Relaxed structures: amorphous Si50B30K20 oxide

A learned potential made each cell by melting and quenching, and DFT then relaxed it at 0 K.

A cell of the glass, with its volume free (B12K8O62Si20), relaxed in r2SCAN+rVV10:
102
Lattice="11.3216 0 0 0 11.3216 0 0 0 11.3216" pbc="T T T"
O 4.878 6.416 0.075
Si 6.283 10.924 0.385
O 6.77 9.372 0.523
B 4.09 5.508 0.689
Si 8.328 8.959 0.749
O 9.163 1.736 0.823
O 4.537 4.203 0.833
O 9.232 10.31 0.803
O 2.916 5.872 1.278
O 10.703 3.435 1.516
K 0.793 10.351 1.503
O 6.291 0.119 1.917
B 9.787 2.335 1.969
O 0.522 5.412 2.12
O 8.563 8.099 2.098
O 5.886 2.674 2.409
Si 4.737 3.788 2.406
B 0.195 4.06 2.375
Si 1.936 6.097 2.549
O 10.545 1.267 2.676
O 8.805 3.006 2.846
O 1.903 7.695 2.836
O 3.38 3.175 3.019
Si 6.061 1.203 3.054
O 5.18 5.13 3.179
O 3.483 9.83 3.285
O 0.788 3.412 3.442
B 5.43 6.449 3.446
O 6.72 6.843 3.528
O 4.4 7.333 3.606
Si 8.033 7.762 3.581
Si 3.125 8.303 3.736
O 4.71 0.83 3.866
O 2.397 5.368 3.934
B 10.477 0.973 3.982
O 7.304 1.193 4.076
Si 2.259 3.734 4.058
Si 8.373 2.424 4.271
O 9.182 6.916 4.357
O 7.764 9.154 4.35
Si 4.269 10.727 4.428
O 11.146 11.168 4.433
O 5.542 9.818 4.846
O 9.71 1.691 4.904
B 10.276 7.356 5.044
O 10.593 8.69 5.013
B 6.879 9.8 5.15
O 7.642 3.479 5.248
O 2.579 8.444 5.254
O 2.475 3.098 5.497
Si 10.858 10.135 5.646
O 11.074 6.457 5.674
O 3.254 10.929 5.678
Si 2.433 9.686 6.311
O 7.273 10.426 6.277
O 0.881 10.075 6.576
O 9.676 10.637 6.618
Si 7.398 4.054 6.745
O 6.147 5.12 6.786
B 8.368 11.064 6.787
O 1.21 4.729 6.978
Si 2.3 3.508 7.089
O 8.801 4.745 7.146
Si 0.462 6.128 7.086
O 8.157 0.896 7.459
O 3.764 4.143 7.517
O 4.149 6.76 7.47
O 1.502 7.282 7.51
K 10.584 1.855 7.714
Si 4.845 5.307 7.741
O 3.142 9.202 7.691
B 6.898 1.494 7.816
O 7.03 2.919 7.833
O 5.815 0.886 8.148
O 1.846 2.389 8.078
Si 2.946 7.629 8.138
O 10.685 6.141 8.275
O 8.247 8.432 8.29
K 5.765 9.72 8.491
Si 9.494 5.043 8.597
K 10.716 9.367 9.083
O 5.24 5.292 9.338
O 10.003 3.816 9.427
K 4.006 1.985 9.542
O 8.392 5.888 9.474
Si 7.949 7.474 9.478
O 2.952 7.502 9.724
O 6.335 7.37 9.83
O 10.061 0.39 10.012
B 5.489 6.373 10.173
K 0.603 2.167 10.58
K 7.624 3.401 10.746
B 2.369 8.458 10.664
O 7.423 0.393 10.847
O 8.757 7.981 10.856
O 1.097 8.405 10.979
O 4.855 11.132 11.029
K 10.916 6.243 11.117
O 3.35 9.345 11.1
B 3.46 10.733 11.141
O 2.515 0.316 11.189
Si 9.062 0.402 11.219

A cell of the glass, with its volume free (B12K8O62Si20), relaxed in r2SCAN+rVV10:
102
Lattice="11.4456 0 0 0 11.4456 0 0 0 11.4456" pbc="T T T"
Si 1.645 5.331 0.242
B 8.079 5.94 0.196
K 7.301 11.378 0.439
O 3.261 5.115 0.453
O 5.051 9.829 0.455
Si 4.371 4.019 0.818
K 10.117 3.572 1.024
O 7.946 5.381 1.448
O 5.637 4.843 1.463
O 0.756 5.013 1.498
O 0.33 10.5 1.819
O 3.748 2.96 1.859
K 11.233 7.652 1.905
B 6.843 4.843 2.085
K 5.954 8.135 2.375
K 2.941 10.125 2.388
O 10.122 1.016 2.721
B 4.213 1.988 2.784
O 7.667 10.088 2.875
Si 10.953 11.017 3.047
O 3.487 1.013 3.218
O 5.534 2.224 3.23
O 7.036 4.374 3.355
B 8.633 9.437 3.473
K 1.77 3.301 3.68
O 9.955 9.874 3.652
O 10.101 3.447 3.807
O 7.927 1.945 3.908
Si 9.52 1.909 3.946
O 8.451 8.092 3.935
Si 6.663 2.959 4.076
O 9.395 5.968 4.21
O 0.454 0.058 4.353
O 4.43 8.844 4.467
K 5.737 11.241 4.475
B 8.852 7.108 4.775
Si 10.14 4.695 4.879
O 0.227 5.152 5.078
B -0.001 0.939 5.281
O 10.101 1.277 5.319
O 6.418 3.093 5.649
Si 4.83 8.5 5.944
O 2.525 4.622 5.98
O 0.856 1.652 6.088
O 8.712 7.124 6.146
O 6.214 7.618 6.053
O 9.594 4.137 6.28
Si 1.192 5.423 6.358
O 3.808 2.672 6.53
O 1.344 7.024 6.544
O 4.735 4.847 6.799
O 5.21 9.849 6.815
B 3.503 4.083 6.921
O 3.801 7.726 6.942
Si 6.027 3.938 6.996
Si 7.495 7.789 6.995
B 3.861 1.535 7.244
O 7.367 4.811 7.318
O 7.898 9.346 7.285
O 5.024 0.827 7.403
Si 2.34 7.822 7.541
Si 1.208 1.352 7.641
O 1.854 9.385 7.622
Si 8.869 4.345 7.711
O 10.625 9.05 7.669
O 2.749 0.938 7.801
O 0.575 4.863 7.753
O 0.306 0.063 8.029
Si 5.282 10.829 8.08
Si 0.472 9.929 8.196
O 2.994 4.091 8.324
O 5.842 3.075 8.384
O 9.541 5.574 8.55
O 7.276 7.23 8.518
B 7.817 10.018 8.474
O 8.946 3.004 8.596
O 0.861 2.491 8.723
O 6.803 10.876 8.735
Si 1.471 4.02 8.823
O 2.204 7.227 9.049
Si 10.102 8.904 9.227
O 4.347 10.401 9.32
O 8.761 9.793 9.474
O 5.755 5.375 9.712
B 9.567 6.179 9.737
Si 5.976 3.763 9.836
Si 6.316 6.879 9.782
O 0.04 9.628 9.797
B 8.566 2.666 9.92
O 9.988 7.466 9.898
O 5.191 7.993 9.916
O 7.439 3.401 10.427
O 1.213 4.46 10.353
B 2.214 7.666 10.356
Si 4.423 9.313 10.558
O 9.194 1.816 10.691
O 2.871 8.788 10.764
O 4.897 3.236 10.938
O 9.185 5.559 10.926
K 11.433 0.555 11.041
O 7.221 6.893 11.172
O 1.53 6.936 11.299

A cell of the glass, with its volume free (B12K8O62Si20), relaxed in r2SCAN+rVV10:
102
Lattice="11.3369 0 0 0 11.3369 0 0 0 11.3369" pbc="T T T"
Si 5.03 1.257 0.076
O 1.315 0.076 0.159
O 2.343 2.751 0.152
K 6.466 9.128 0.211
O 4.914 2.861 0.318
O 3.703 5.174 0.339
O 6.361 0.665 0.747
O 3.711 0.623 0.802
Si 2.217 1.245 0.826
Si 3.589 3.684 0.816
O 9.67 6.401 0.867
B 4.2 6.467 0.917
K 10.146 2.513 1.093
K 10.278 9.884 1.237
O 3.142 7.098 1.724
O 5.396 6.325 1.751
O 1.183 5.716 1.926
O 8.731 0.595 1.998
Si 7.214 0.953 2.144
B 1.904 6.868 2.138
O 8.47 4.381 2.174
Si 9.076 5.889 2.249
O 1.545 1.571 2.294
O 3.257 3.577 2.43
O 6.84 2.46 2.652
B 0.268 5.157 2.761
O 7.854 6.827 2.827
O 1.31 7.849 2.933
Si 1.951 2.944 3.129
Si 6.263 6.363 3.062
O 0.585 3.862 3.183
O 10.434 5.719 3.197
O 6.455 0.038 3.295
O 2.128 10.019 3.251
Si 7.525 3.738 3.394
O 3.808 0.351 3.453
B 2.201 8.692 3.532
O 6.365 4.874 3.69
B 2.673 11.089 3.895
O 5.656 7.387 4.209
Si 5.186 0.114 4.275
O 3.096 8.195 4.464
O 2.241 2.545 4.664
O 8.332 3.456 4.713
O 5.067 9.936 4.843
Si 4.636 8.389 4.96
O 2.068 0.176 5.057
K 8.045 1.034 5.332
B 1.72 1.472 5.322
O 10.576 10.868 5.258
O 5.322 1.247 5.415
B 9.906 9.668 5.574
K 10.509 4.202 5.825
O 10.523 8.5 5.827
O 8.552 9.849 5.8
O 0.669 1.647 6.175
K 6.848 5.442 6.302
O 4.819 3.849 6.385
Si 11.056 0.382 6.563
O 4.621 8.112 6.569
B 7.891 8.927 6.613
Si 5.074 2.343 6.651
O 8.406 7.692 6.784
B 9.879 7.77 7.01
K 1.579 7.852 6.97
O 10.522 6.523 7.246
O 6.776 9.411 7.224
O 9.766 1.105 7.267
O 6.457 2.022 7.537
O 3.852 1.724 7.605
O 0.322 10.696 7.647
Si 5.263 9.147 7.682
O 4.475 10.564 7.69
O 8.702 5.216 8.153
O 10.025 8.724 8.152
B 10.099 5.78 8.415
Si 3.964 0.46 8.601
B 7.091 2.481 8.64
O 10.936 4.487 8.567
K 3.552 4.712 8.744
Si 10.789 9.906 8.832
Si 9.569 1.186 8.898
O 2.846 7.213 9.02
O 2.502 0.125 9.215
O 8.073 1.678 9.191
O 6.841 3.722 9.211
O 5.141 8.581 9.168
O 10.698 2.235 9.446
B 10.375 3.604 9.412
O 9.844 11.059 9.518
Si 8.071 4.761 9.575
O 10.146 6.51 9.646
O 4.982 0.825 9.842
O 0.617 9.541 9.895
Si 3.782 8.017 9.976
O 9.311 3.905 10.268
Si 1.921 10.407 10.314
O 7.713 6.035 10.495
O 3.097 9.384 10.681
Si 9.087 7.005 10.764
O 8.819 8.537 10.947
O 4.563 7.311 11.179

A cell of the glass, with its volume free (B12K8O62Si20), relaxed in r2SCAN+rVV10:
102
Lattice="11.5536 0 0 0 11.5536 0 0 0 11.5536" pbc="T T T"
O 6.865 1.634 0.03
Si 0.825 0.634 0.132
K 10.464 7.887 0.204
O 2.691 9.301 0.192
K 9.383 2.583 0.792
O 4.795 2.873 1.01
K 7.33 10.067 1.428
Si 6.163 2.021 1.493
O 1.285 0.424 1.677
Si 3.165 9.403 1.746
O 4.19 10.593 1.92
O 8.707 0.576 2.069
O 3.862 7.957 2.119
O 5.784 0.7 2.258
O 7.051 3.068 2.315
O 2.24 5.702 2.279
O 9.067 8.19 2.483
K 2.473 2.756 2.565
O 10.867 10.647 2.598
O 0.023 7.245 2.736
O 1.835 9.608 2.67
Si 0.874 10.897 2.879
B 4.813 11.423 2.932
Si 3.44 6.667 2.967
Si 9.694 0.146 3.184
O 4.736 5.811 3.387
Si 1.15 6.315 3.393
Si 10.179 7.802 3.506
O 3.83 0.761 3.627
B 6.993 3.53 3.676
O 10.598 1.441 3.788
O 7.885 4.725 3.875
O 5.498 10.557 3.92
K 7.01 7.348 3.99
O 5.644 3.752 4.204
O 2.387 7.106 4.177
O 0.47 5.155 4.298
B 4.88 4.826 4.388
O 9.781 6.494 4.447
O 1.064 11.513 4.375
O 9.109 10.959 4.519
O 10.687 8.857 4.646
O 7.834 2.703 4.675
B 8.573 3.851 4.695
B 4.179 1.224 4.855
Si 0.128 1.183 4.977
O 1.12 2.475 5.07
B 5.864 11.117 5.113
Si 10.671 5.409 5.206
O 9.737 4.098 5.415
O 5.28 0.764 5.521
O 3.446 2.182 5.523
O 4.13 5.041 5.518
Si 9.558 9.708 5.489
B 2.247 2.735 5.794
O 8.336 8.726 5.834
O 6.733 10.568 5.974
O 11.028 0.976 6.421
O 6.055 7.831 6.468
K 3.626 8.755 6.467
O 11.166 5.965 6.653
K 8.183 1.069 6.817
O 2.21 3.717 6.762
Si 3.244 4.966 6.843
O 10.182 10.319 6.83
Si 6.87 9.149 6.855
O 2.277 6.264 7.001
B 10.991 11.399 7.337
Si 0.789 6.654 7.527
O 0.744 8.252 7.493
K 8.27 6.503 7.618
O 0.815 10.919 7.585
O 5.508 9.886 7.973
O 4.209 4.892 8.157
O 7.905 9.22 8.171
Si 0.919 9.57 8.428
O 10.363 0.265 8.658
O 0.531 6.126 9.052
O 2.392 9.467 9.129
Si 5.749 10.413 9.447
B 3.902 5.094 9.472
O 6.58 0.304 9.587
O 11.395 9.567 9.649
B 1.386 5.39 9.811
O 2.713 5.679 9.827
Si 8.042 8.909 9.76
Si 10.363 10.828 9.931
O 5.083 2.058 10.066
O 8.569 7.472 10.086
O 4.381 10.742 10.267
B 6.186 1.31 10.412
O 6.566 9.343 10.386
O 8.999 10.124 10.407
O 0.838 4.362 10.547
O 4.734 4.631 10.461
Si 2.872 10.277 10.457
O 1.959 0.057 10.694
O 2.774 2.986 10.925
Si 4.378 3.149 11.029
B 1.442 3.217 10.986
O 10.936 0.05 11.269
O 0.638 2.268 11.55

A cell of the glass, with its volume free (B12K8O62Si20), relaxed in r2SCAN+rVV10:
102
Lattice="11.3197 0 0 0 11.3197 0 0 0 11.3197" pbc="T T T"
O 8.488 6.73 0.044
K 7.171 2.272 0.126
O 3.967 5.689 0.056
O 6.674 5.146 0.194
O 3.454 8.544 0.472
O 1.377 0.689 0.618
O 0.099 5.257 0.631
O 0.484 7.889 0.67
O 10.878 10.227 0.689
O 2.484 3.981 0.834
Si 0.89 3.86 0.91
O 5.455 7.372 1.039
K 5.514 10.908 1.283
B 4.204 7.85 1.36
Si 0.149 0.153 1.529
Si 0.421 6.545 1.491
O 10.276 1.233 1.823
O 1.931 6.354 2.127
O 5.719 2.019 2.279
O 0.351 3.383 2.379
K 4.47 4.506 2.603
K 7.909 7.499 2.579
O 3.703 7.788 2.685
O 10.783 6.716 2.802
Si 10.499 2.415 2.95
B 2.435 7.317 2.947
O 0.819 11.132 2.991
O 6.843 9.831 3.18
O 9.122 3.16 3.319
Si 5.622 1.773 3.824
B 0.926 0.789 3.977
O 1.62 7.775 3.977
O 11.198 1.65 4.222
O 7.395 5.086 4.206
Si 0.195 6.929 4.242
B 6.431 10.386 4.279
O 5.586 0.221 4.351
O 4.211 2.433 4.422
Si 8.035 3.613 4.465
O 6.893 2.469 4.64
O 2.084 0.856 4.685
K 3.512 9.666 4.724
O 0.515 5.512 4.947
O 5.224 5.523 5.146
O 6.802 7.283 5.092
O 10.458 7.807 5.091
B 6.634 5.828 5.282
Si 2.977 2.056 5.407
O 2.984 5.746 5.479
O 1.991 3.333 5.579
O 6.617 9.881 5.597
O 8.854 3.665 5.884
Si 1.687 4.888 5.902
B 4.25 5.836 6.017
Si 6.917 8.426 6.221
O 7.074 5.456 6.618
Si 9.809 7.576 6.563
O 3.536 1.503 6.798
O 8.455 8.416 6.805
O 9.63 6.013 6.89
K 7.43 1.023 7.03
Si 8.501 4.834 6.974
O 3.076 10.465 7.029
B 3.84 0.177 7.248
O 4.357 6.244 7.331
K 0.568 10.739 7.271
O 1.338 5.104 7.438
O 5.945 8.279 7.536
O 10.927 8.176 7.559
O 5.076 0.122 7.931
O 9.656 0.423 8.041
O 8.441 4.202 8.439
Si 4.91 7.339 8.376
B 11.124 7.888 8.881
B 10.146 1.111 9.021
Si 0.93 5.282 8.993
O 3.65 8.117 9.076
O 10.907 4.406 9.158
O 0.513 6.834 9.293
Si 5.303 0.044 9.532
O 0.155 0.82 9.516
Si 9.496 3.784 9.617
O 9.487 2.174 9.693
O 5.751 6.769 9.656
K 7.947 8.785 9.748
O 10.605 8.794 9.789
O 2.594 1.779 9.882
O 2.13 4.958 9.959
O 4.961 1.542 10.108
B 3.848 2.327 10.119
O 6.715 10.964 10.074
O 4.106 10.458 10.212
Si 3.235 9.131 10.272
O 1.657 9.517 10.283
O 4.069 3.618 10.375
Si 1.158 1.538 10.547
B 3.143 4.564 10.924
O 8.834 4.344 10.981
Si 0.266 9.14 11.033
O 0.382 2.849 11.094
Si 5.48 6.182 11.16
B 8.066 5.503 11.272

A cell of the glass, with its volume free (B12K8O62Si20), relaxed in r2SCAN+rVV10:
102
Lattice="11.7247 0 0 0 11.7247 0 0 0 11.7247" pbc="T T T"
B 7.357 1.912 0.179
O 4.632 8.676 0.171
O 0.324 0.658 0.324
B 5.748 9.456 0.3
O 9.193 8.565 0.392
K 3.03 0.877 0.707
O 6.774 5.97 0.663
O 8.321 10.763 0.768
O 2.617 7.125 0.986
O 5.657 10.665 0.96
O 6.911 1.226 1.271
Si 3.425 8.427 1.27
Si 10.377 5.561 1.389
O 11.035 4.16 1.465
O 2.526 9.877 1.501
Si 7.029 11.355 1.518
K 11.421 9.773 1.586
B 7.458 5.792 1.835
O 8.808 5.704 1.946
K 10.402 1.824 2.072
O 11.185 6.786 2.185
K 3.298 4.964 2.585
O 4.081 8.694 2.831
O 6.621 5.731 2.943
Si 3.178 10.062 3.026
O 3.583 2.395 3.077
O 7.128 11.046 3.092
O 3.887 11.472 3.254
Si 11.564 6.858 3.734
Si 4.068 1.236 4.001
O 1.269 6.223 4.157
O 11.606 8.438 4.18
O 2.025 9.943 4.152
B 6.963 5.643 4.256
O 5.69 1.22 4.359
Si 6.719 0.006 4.491
O 10.483 5.944 4.539
B 9.162 6.208 4.54
O 8.724 7.544 4.516
O 8.222 5.233 4.65
O 10.322 2.215 4.964
O 8.124 0.572 5.059
Si 0.979 9.229 5.127
O 6.075 5.979 5.217
O 3.517 6.324 5.262
O 0.864 1.693 5.374
O 6.016 10.535 5.376
O 3.405 1.096 5.506
B 11.524 2.501 5.644
Si 1.952 6.52 5.611
B 6.116 9.253 5.797
Si 9.195 1.456 5.863
Si 4.89 6.766 5.945
Si 8.786 8.347 5.928
O 5.043 8.392 5.873
O 9.617 9.701 5.863
O 1.675 8.072 6.029
O 0.313 10.378 6.036
O 7.289 8.794 6.34
Si 2.168 1.622 6.386
O 11.577 3.488 6.582
O 8.367 2.569 6.671
O 10.065 0.422 6.77
O 1.441 5.583 6.776
Si 10.609 10.63 6.759
O 2.425 3.152 6.934
O 9.39 7.254 6.998
Si 1.155 4.104 7.446
O 4.848 6.199 7.49
B 8.644 6.229 7.538
O 1.872 0.704 7.661
O 9.077 4.949 7.724
O 7.341 6.566 7.816
Si 8.189 3.569 7.905
O 6.594 4.077 7.924
Si 6.127 5.596 8.276
O 10.595 10.104 8.255
K 4.667 2.3 8.891
O 0.977 4.229 8.99
K 6.586 8.949 8.962
B 1.878 0.681 9.093
O 8.512 2.691 9.21
O 0.576 0.565 9.621
O 2.975 0.737 9.811
Si 10.33 9.765 9.794
O 5.917 5.784 9.874
O 10.594 8.139 9.928
O 8.768 9.998 10.212
O 8.222 6.939 10.31
B 8.008 3.028 10.514
K 1.281 6.394 10.475
K 11.152 2.988 10.622
O 8.089 4.438 10.69
O 11.354 10.485 10.794
B 0.225 0.064 10.881
O 6.629 2.452 10.864
Si 7.239 5.762 10.857
Si 9.598 7.448 11.014
O 6.917 9.074 11.454
O 10.4 6.179 11.588
B 8.293 9.631 11.593
O 8.66 2.282 11.651
